Relaxed structures: amorphous Hf64Y36 oxynitride with 18% N

A learned potential made each cell by melting and quenching, and DFT then relaxed it at 0 K.

A cell of the glass, with its volume free (Hf24N11O51Y13), relaxed in r2SCAN+rVV10:
99
Lattice="10.9232 0 0 0 10.9232 0 0 0 10.9232" pbc="T T T"
Hf 5.912 3.126 0.084
O 6.978 4.912 0.058
Hf 6.157 6.669 0.627
Hf 3.187 6.879 0.604
O 10.238 4.386 0.663
Hf 5.395 10.295 0.657
O 1.788 5.386 0.769
O 10.779 7.541 0.909
Hf 8.906 8.622 0.891
O 1.821 2.511 0.971
O 1.879 9.776 1.127
O 4.752 8.36 1.177
Y 8.127 0.975 1.419
O 4.446 3.451 1.469
O 7.981 6.92 1.473
N 7.253 9.709 1.489
O 7.261 2.936 1.634
O 10.155 1.744 1.9
Y 8.375 4.766 1.937
O 4.749 6.114 2.05
O 9.976 9.855 2.071
O 4.664 0.212 2.239
Y 2.479 0.754 2.324
Y 0.757 3.855 2.484
O 2.517 7.554 2.571
Hf 0.764 8.572 2.619
Hf 4.754 4.448 3.318
Hf 4.357 7.785 3.52
Hf 10.396 0.542 3.605
O 2.788 4.019 3.646
O 9.804 4.444 3.615
Hf 7.514 9.644 3.631
N 7.535 0.778 3.675
O 0.97 2.049 3.717
O 6.874 4.904 3.705
N 1.184 10.238 3.802
O 6.335 7.965 3.856
O 10.783 7.318 3.968
O 3.22 1.078 4.387
Y 5.374 0.883 4.524
O 4.497 6.126 4.596
N 9.272 9.807 4.634
Y 7.87 2.997 4.746
O 5.351 3.082 4.795
O 3.969 9.313 4.881
O 9.633 1.566 5.2
Hf 2.278 2.768 5.183
Hf 10.203 5.372 5.41
Y 6.588 6.346 5.477
O 6.506 10.069 5.526
Hf 2.362 10.428 5.576
Hf 10.212 8.356 5.67
N 0.792 4.045 5.936
O 8.662 7.016 6.001
Hf 8.352 0.148 6.146
N 8.86 4.279 6.404
O 1.02 9.13 6.368
O 1.554 1.211 6.509
N 7.163 1.778 6.656
O 0.476 6.622 6.666
O 4.445 0.838 6.805
O 3.233 3.429 6.925
Y 10.367 2.554 7.085
Hf 5.231 9.861 7.113
Y 5.407 3.08 7.207
O 5.788 7.896 7.203
O 9.377 9.209 7.347
O 3.198 6.328 7.359
O 3.165 9.574 7.545
Hf 1.8 4.814 7.569
O 6.044 5.292 7.553
N 9.43 0.707 7.779
Hf 1.809 7.837 7.801
Y 7.875 8.026 8.291
O 6.816 10.336 8.285
Y 2.801 1.487 8.41
Y 8.077 4.663 8.543
Hf 4.714 6.653 8.671
Hf 7.743 1.299 8.865
O 1.175 6.157 9.041
Hf 10.214 10.29 9.008
O 6.673 3.027 9.066
O 9.318 2.999 9.068
N 1.504 3.404 9.135
O 0.714 8.825 9.164
O 9.18 6.34 9.416
O 1.069 0.455 9.541
O 4.212 2.694 9.687
N 3.193 7.897 9.711
O 6.275 7.544 9.795
O 8.897 9.038 9.932
O 3.968 10.828 10.141
Hf 2.321 9.725 10.153
O 9.214 0.651 10.36
N 4.326 5.515 10.391
Hf 10.826 6.02 10.52
Y 10.811 2.276 10.592
Hf 2.894 3.828 10.711
O 6.47 1.071 10.776

A cell of the glass, with its volume free (Hf23N11O49Y13), relaxed in r2SCAN+rVV10:
96
Lattice="10.8474 0 0 0 10.8474 0 0 0 10.8474" pbc="T T T"
O 4.564 0.433 0.385
O 10.726 7.815 0.557
Hf 8.605 4.977 0.948
O 1.553 5.466 0.948
Y 5.436 7.011 0.882
Hf 8.679 8.522 1.005
Hf 3.045 9.715 0.954
O 7.882 10.344 1.132
Hf 8.406 1.44 1.264
Hf 1.073 1.386 1.424
N 4.322 3.3 1.412
O 6.736 5.065 1.47
O 9.244 3.258 1.769
O 2.184 8.124 1.841
Hf 4.664 1.387 2.112
Hf 0.612 6.861 2.073
Hf 2.712 4.269 2.205
O 4.637 8.726 2.242
O 10.189 0.704 2.333
N 2.7 0.524 2.434
N 6.729 2.057 2.403
O 1.11 3.102 2.546
O 4.223 5.969 2.52
O 9.756 5.779 2.589
O 7.365 7.918 2.554
O 9.987 8.499 2.813
Y 5.632 4.277 3.352
Hf 3.299 7.564 3.477
Y 10.137 3.756 3.725
O 1.834 5.974 3.685
Hf 6.079 9.174 3.654
N 5.252 0.207 3.877
O 3.432 3.791 4.024
Hf 10.319 10.14 3.984
O 1.847 8.887 4.305
O 8.344 10.7 4.283
Hf 6.995 1.391 4.393
Y 8.736 7.155 4.387
N 6.937 5.573 4.636
Y 3.02 10.753 4.576
O 8.542 2.725 4.83
N 4.616 8.3 4.837
O 0.816 0.501 5.174
O 5.982 2.998 5.344
O 0.77 3.486 5.295
Hf 2.369 4.827 5.433
O 9.438 5.28 5.48
O 7.065 8.429 5.477
N 9.959 8.908 5.56
Hf 5.705 6.687 5.775
Hf 7.705 4.145 6.083
O 3.266 1.642 6.226
N 4.135 5.424 6.166
O 6.537 0.564 6.305
O 1.189 6.315 6.316
Y 1.088 8.475 6.334
Hf 1.33 1.945 6.529
Y 8.389 10.051 6.642
Y 5.261 9.619 6.856
O 3.074 9.394 7.084
Hf 5.212 2.08 7.155
Hf 10.598 5.161 7.213
O 6.673 5.566 7.333
O 9.39 3.591 7.497
O 1.539 3.858 7.537
O 6.984 2.857 7.78
O 9.343 6.858 7.836
O 5.039 7.527 7.773
O 9.383 0.663 7.995
Hf 4.675 5.239 8.177
O 7.009 9.306 8.205
O 1.247 0.925 8.251
O 4.912 0.472 8.375
Hf 3.201 8.093 8.701
O 1.085 8.475 8.66
N 4.321 3.276 8.757
Y 7.274 7.157 8.842
Hf 8.602 2.344 8.896
O 3.066 6.114 9.033
O 0.138 5.46 9.232
Y 3.094 1.174 9.517
Hf 10.438 7.38 9.471
Hf 10.759 10.767 9.481
Y 1.918 4.399 9.728
O 9.435 9.239 9.806
O 5.735 5.696 9.903
Y 6.265 10.285 10.097
O 8.222 3.917 10.172
O 7.208 1.538 10.305
N 4.105 8.799 10.277
O 9.923 1.45 10.494
Y 5.928 3.52 10.63
O 8.718 6.664 10.639
O 1.923 2.567 10.822
O 6.878 8.292 10.771
N 1.529 10.678 10.802

A cell of the glass, with its volume free (Hf24N11O51Y13), relaxed in r2SCAN+rVV10:
99
Lattice="11.1473 0 0 0 11.1473 0 0 0 11.1473" pbc="T T T"
Hf 3.8 0.806 0.039
Hf 0.847 3.632 0.014
Y 4.823 8.001 0.098
O 8.317 2.125 0.345
O 5.679 0.161 0.801
Hf 1.442 9.225 0.81
O 4.24 2.587 1.23
Hf 10.689 6.305 1.199
O 9.119 10.054 1.207
O 0.005 2.238 1.433
O 3.127 10.488 1.381
Y 7.666 3.901 1.596
Hf 10.46 0.289 1.793
N 0.875 4.718 1.807
O 8.847 5.765 1.78
O 3.844 6.619 2.011
O 1.193 7.465 2.018
O 5.994 8.367 2.017
O 5.885 4.783 2.545
Y 8.098 8.731 2.65
N 0.587 10.04 2.569
O 9.978 7.634 2.899
Y 5.332 10.612 2.878
Hf 2.243 5.833 2.977
O 6.775 2.388 3.099
Hf 4.809 3.038 3.12
Hf 5.562 6.628 3.103
Hf 0.089 3.196 3.3
O 9.175 3.764 3.391
Y 2.302 11.051 3.515
N 9.685 0.939 3.636
O 3.231 4.207 3.709
O 4.161 1.21 3.754
Hf 0.426 8.386 3.915
Y 9.304 5.901 4.116
N 7.374 7.032 4.126
O 3.78 9.536 4.109
O 7.065 10.079 4.115
N 1.249 1.733 4.243
O 0.305 4.969 4.341
Hf 8.392 2.203 4.444
N 1.983 7.209 4.57
O 4.795 6.686 4.988
O 0.679 9.932 5.284
Hf 10.907 0.717 5.394
O 10.45 7.411 5.471
O 4.929 3.422 5.615
Hf 3.426 8.249 5.618
Y 2.914 2.308 5.679
O 7.078 1.435 5.8
N 9.953 2.553 5.887
Hf 6.594 7.537 5.929
Hf 7.359 10.635 6.04
O 9.319 10.751 6.187
Y 0.984 5.975 6.251
O 5.276 9.023 6.38
Hf 4.618 5.131 6.636
O 1.843 3.911 6.684
O 7.882 8.752 6.912
O 4.001 0.95 7.005
O 3.127 6.432 7.077
Y 10.349 8.971 7.067
O 1.009 1.222 7.191
N 6.289 6.093 7.234
O 2.763 9.185 7.233
Hf 0.113 3.091 7.335
Y 5.825 2.093 7.537
O 10.573 4.938 7.699
O 6.309 10.869 7.788
Hf 4.183 10.337 7.967
O 0.553 7.244 8.15
O 4.935 4.089 8.346
O 10.875 10.372 8.667
O 7.562 2.06 8.857
O 8.375 5.382 8.949
Hf 7.104 9.09 8.896
O 9.186 8.196 8.965
Hf 10.129 6.343 9.137
Y 2.492 6.727 9.234
Hf 1.031 0.635 9.335
Hf 6.437 5.725 9.298
O 11.012 2.469 9.36
O 5.125 9.333 9.485
O 2.916 11.011 9.496
Y 8.916 3.412 9.721
O 5.089 1.631 9.823
N 8.007 10.451 9.97
O 4.529 6.14 10.086
O 2.227 4.746 10.177
O 6.814 7.491 10.167
Hf 9.865 9.654 10.338
Hf 7.011 0.967 10.518
Y 4.245 3.854 10.478
O 2.226 2.057 10.646
O 6.603 4.261 10.732
N 10.503 5.034 10.674
O 2.704 8.231 10.739
O 10.851 7.916 11.02
N 0.357 10.809 11.098

A cell of the glass, with its volume free (Hf23N11O49Y13), relaxed in r2SCAN+rVV10:
96
Lattice="10.7749 0 0 0 10.7749 0 0 0 10.7749" pbc="T T T"
O 1.678 7.198 0.057
O 9.776 7.632 0.058
O 3.3 4.664 0.182
O 7.06 8.791 0.265
Hf 0.815 0.98 0.387
Y 1.132 4.569 0.387
Y 8.845 9.983 0.651
Y 5.079 3.803 0.831
O 9.536 4.543 1.089
Hf 2.658 8.836 1.062
O 4.825 1.562 1.221
O 1.59 2.62 1.198
Y 6.032 7.261 1.419
O 6.629 5.187 1.587
O 3.85 7.091 1.6
O 4.629 9.466 1.76
O 2.075 10.75 1.78
N 10.224 0.687 1.915
O 7.603 2.63 1.959
Hf 10.455 7.132 1.976
N 1.363 8.243 2.543
Hf 8.239 4.538 2.624
O 1.013 5.457 2.552
N 9.534 8.837 2.553
N 7.288 10.74 2.699
Hf 6.035 1.552 2.821
Y 2.848 1.845 2.779
O 4.701 3.3 3.118
Hf 8.951 1.418 3.222
Hf 0.469 9.967 3.234
N 9.309 6.095 3.512
Y 2.726 6.609 3.612
N 6.626 7.778 3.682
Hf 5.156 9.29 3.682
O 4.601 0.558 3.932
Hf 8.15 9.295 3.93
O 1.609 3.215 4.168
N 9.356 3.216 4.151
Hf 0.115 4.75 4.297
O 1.964 0.504 4.449
O 9.519 0.004 4.547
O 7.057 4.714 4.512
O 3.626 8.564 4.728
O 6.767 2.033 4.799
Hf 5.122 4.022 5.001
N 4.077 5.612 5.133
Hf 7.903 6.539 5.12
O 0.639 8.992 5.052
O 1.249 5.999 5.311
O 6.276 9.858 5.369
O 8.64 8.31 5.664
Hf 1.98 2.156 5.838
Hf 5.269 0.735 5.934
Hf 8.137 3.28 5.882
Hf 2.275 9.747 5.875
O 9.24 5.136 6.079
N 3.99 2.539 6.261
Y 10.112 9.546 6.721
O 6.342 3.906 6.837
O 0.876 3.51 6.928
Y 2.686 5.469 6.881
Y 5.25 8.346 6.908
N 1.217 0.609 7.007
N 3.946 10.324 6.983
O 6.855 6.703 7.069
O 9.236 0.765 7.183
O 6.388 1.375 7.511
O 9.001 3.182 7.737
O 3.705 7.18 7.732
O 1.429 8.952 7.759
Hf 10.104 5.13 7.998
O 9.847 7.208 8.026
Hf 10.73 1.945 8.165
Hf 4.917 2.644 8.255
O 4.286 4.607 8.395
Hf 6.34 5.24 8.41
O 6.593 9.402 8.368
Hf 7.812 0.21 8.495
O 1.186 5.963 8.686
Hf 2.608 10.619 8.714
O 9.233 9.538 9.013
O 8.295 5.318 9.093
Y 7.951 7.704 9.215
O 4.198 1.126 9.293
Hf 0.478 7.935 9.342
O 1.635 1.539 9.368
O 10.638 3.771 9.489
O 6.288 3.463 9.66
Y 3.582 6.525 9.808
O 5.832 6.558 9.879
O 9.845 1.305 9.957
O 3.666 9.211 9.963
O 7.345 0.795 10.311
Y 8.555 3.222 10.309
O 1.146 9.796 10.325
Y 5.415 10.488 10.689

A cell of the glass, with its volume free (Hf23N11O49Y13), relaxed in r2SCAN+rVV10:
96
Lattice="10.8588 0 0 0 10.8588 0 0 0 10.8588" pbc="T T T"
O 7.245 2.631 0.054
O 3.118 8.518 0.528
O 10.403 2.666 0.586
O 8.321 10.675 0.732
O 1.637 0.845 0.785
Hf 4.63 4.541 0.911
N 3.283 3.156 1.023
Hf 7.992 6.918 1.117
N 5.26 0.914 1.319
Hf 4.602 9.818 1.302
Hf 10.002 9.434 1.392
N 8.731 5.059 1.508
Hf 7.223 1.252 1.642
Y 1.269 3.637 1.631
N 0.877 6.024 1.557
O 6.268 8.835 1.567
O 3.956 6.159 1.782
Hf 2.302 7.468 2.053
O 5.778 3.755 2.289
N 0.891 8.98 2.34
N 9.038 7.972 2.611
Hf 1.527 0.052 2.739
O 6.738 6.523 2.765
O 10.28 0.179 2.905
Y 4.07 2.089 2.912
O 3.516 10.416 2.965
Hf 7.525 4.339 3.179
Hf 10.322 6.056 3.234
N 8.113 2.362 3.303
O 7.089 10.62 3.311
O 1.715 2.065 3.358
Hf 7.132 8.572 3.497
O 0.476 4.284 3.695
Y 4.813 6.146 3.889
O 3.093 7.494 3.856
Y 10.269 2.102 4.174
N 3.733 4.163 4.308
O 8.949 5.138 4.408
O 5.475 1.854 4.592
Y 10.407 9.269 4.64
O 0.348 7.106 4.674
Hf 7.25 0.98 4.86
O 6.403 4.691 4.923
O 5.645 8.24 4.857
O 1.415 10.534 4.879
O 8.296 8.869 5.116
Y 3.486 9.252 5.114
Hf 1.933 3.927 5.247
O 9.175 0.848 5.659
Hf 4.965 3.395 5.726
O 0.473 2.676 6.119
O 3.886 0.163 6.278
O 3.131 2.803 6.539
Y 8.125 4.947 6.519
N 6.679 10.835 6.538
Hf 0.911 6.988 6.67
Hf 7.091 8.78 6.733
O 2.582 8.168 6.768
O 10.666 8.715 6.765
Y 1.864 0.891 6.929
N 2.005 5.182 6.859
O 7.383 2.652 6.98
O 10.179 5.622 7.043
O 7.205 6.781 7.046
O 5.285 4.434 7.45
Hf 8.529 0.774 7.654
Hf 5.035 0.093 7.883
O 5.434 8.873 8.044
O 10.622 0.239 8.126
Y 0.241 3.925 8.086
Hf 3.331 4.647 8.347
N 8.364 9.5 8.277
O 4.613 2.014 8.62
O 2.85 10.679 8.624
Hf 10.303 9.152 8.685
Y 6.073 6.229 8.784
O 3.904 6.454 8.8
Hf 6.435 2.907 8.888
O 0.965 7.636 8.918
O 6.896 0.847 8.984
O 9.467 2.325 9.017
O 7.657 4.554 9.016
Y 3.207 8.538 9.001
O 1.557 2.19 9.058
O 1.774 4.909 9.685
O 10.062 5.07 9.725
O 5.128 4.333 9.882
Hf 0.147 1.225 10.071
Y 6.998 9.625 10.094
O 4.791 10.167 10.141
Y 3.424 1.367 10.372
Hf 0.433 6.354 10.413
O 6.936 7.37 10.355
O 10.776 10.108 10.46
Hf 8.865 3.792 10.67
O 9.695 7.786 10.804

A cell of the glass, with its volume free (Hf24N11O51Y13), relaxed in r2SCAN+rVV10:
99
Lattice="10.9611 0 0 0 10.9611 0 0 0 10.9611" pbc="T T T"
O 2.134 6.813 0.07
Hf 0.697 2.071 0.374
Y 4.095 3.454 0.417
O 10.532 5.555 0.48
Hf 3.694 0.039 0.627
Hf 6.593 9.294 0.616
O 7.759 5.621 0.696
Hf 4.138 6.861 0.773
O 1.729 3.901 0.863
Y 9.466 7.288 1.233
Y 8.479 1.43 1.284
O 9.88 3.098 1.275
Hf 1.565 8.595 1.379
O 6.122 3.355 1.485
O 4.949 9.75 1.653
O 8.09 8.926 1.925
O 2.187 10.429 1.942
N 4.038 1.574 2
O 4.049 5.252 1.964
O 5.799 7.321 1.962
O 0.999 1.856 2.316
O 3.117 7.683 2.45
N 0.072 8.145 2.527
O 6.859 0.526 2.597
Y 0.371 4.189 2.643
Y 6.463 5.164 2.609
Hf 5.785 2.143 3.057
O 9.393 0.662 3.226
Hf 2.511 0.995 3.336
O 9.506 5.93 3.273
Hf 4.831 8.662 3.377
N 7.721 3.31 3.734
Hf 8.161 9.99 3.659
O 4.885 4.081 4.012
Hf 3.391 5.641 4.004
O 1.333 5.757 4.028
O 2.386 2.892 4.312
Hf 10.78 7.408 4.329
O 3.874 10.218 4.292
O 10.486 3.317 4.535
N 6.485 9.075 4.494
O 4.661 7.04 4.618
Hf 8.845 1.879 4.714
Hf 8.857 4.802 4.837
O 9.529 8.964 4.762
O 5.024 1.541 4.908
O 1.523 0.377 5.055
N 7.732 0.313 5.438
N 7.207 5.771 5.529
Hf 4.1 3.249 5.728
Hf 5.769 10.785 5.705
Hf 0.991 2.313 5.757
O 1.2 7.926 5.751
Y 2.52 9.588 5.949
N 3.238 5.083 6.033
O 10.052 6.139 6.008
Hf 6.359 7.59 6.07
O 10.264 1.274 6.324
O 8.458 3.424 6.496
Y 1.203 5.711 6.632
O 4.813 9.056 6.575
Y 9.372 10.18 6.632
O 2.782 2.108 6.82
O 7.927 8.473 7.029
O 0.464 3.665 7.129
O 5.331 3.663 7.315
Hf 7.043 4.71 7.291
O 5.572 0.443 7.672
N 6.029 6.542 7.96
Y 9.38 7.093 7.963
Y 9.666 2.521 8.135
O 2.496 10.055 8.124
Y 4.067 5.439 8.204
O 2.976 7.375 8.335
O 10.539 9.129 8.312
O 8.71 0.302 8.457
Y 3.589 1.317 8.597
O 0.506 6.504 8.71
Y 4.513 9.004 8.708
N 8.343 5.29 8.905
Hf 1.44 8.442 9.185
Hf 6.756 1.052 9.394
O 2.762 4.216 9.409
O 10.864 3.437 9.836
O 5.101 2.206 9.871
N 8.047 2.575 9.944
Hf 6.828 6.445 9.92
Hf 9.427 10.034 9.971
O 5.114 10.622 10.137
Hf 1.175 5.129 10.234
O 8.228 8.093 10.198
O 5.483 7.979 10.434
O 2.414 1.326 10.498
O 5.053 5.466 10.455
O 2.819 9.215 10.599
Hf 8.974 4.234 10.698
O 0.058 8.716 10.801
N 7.678 10.798 10.807
O 10.365 0.573 10.905
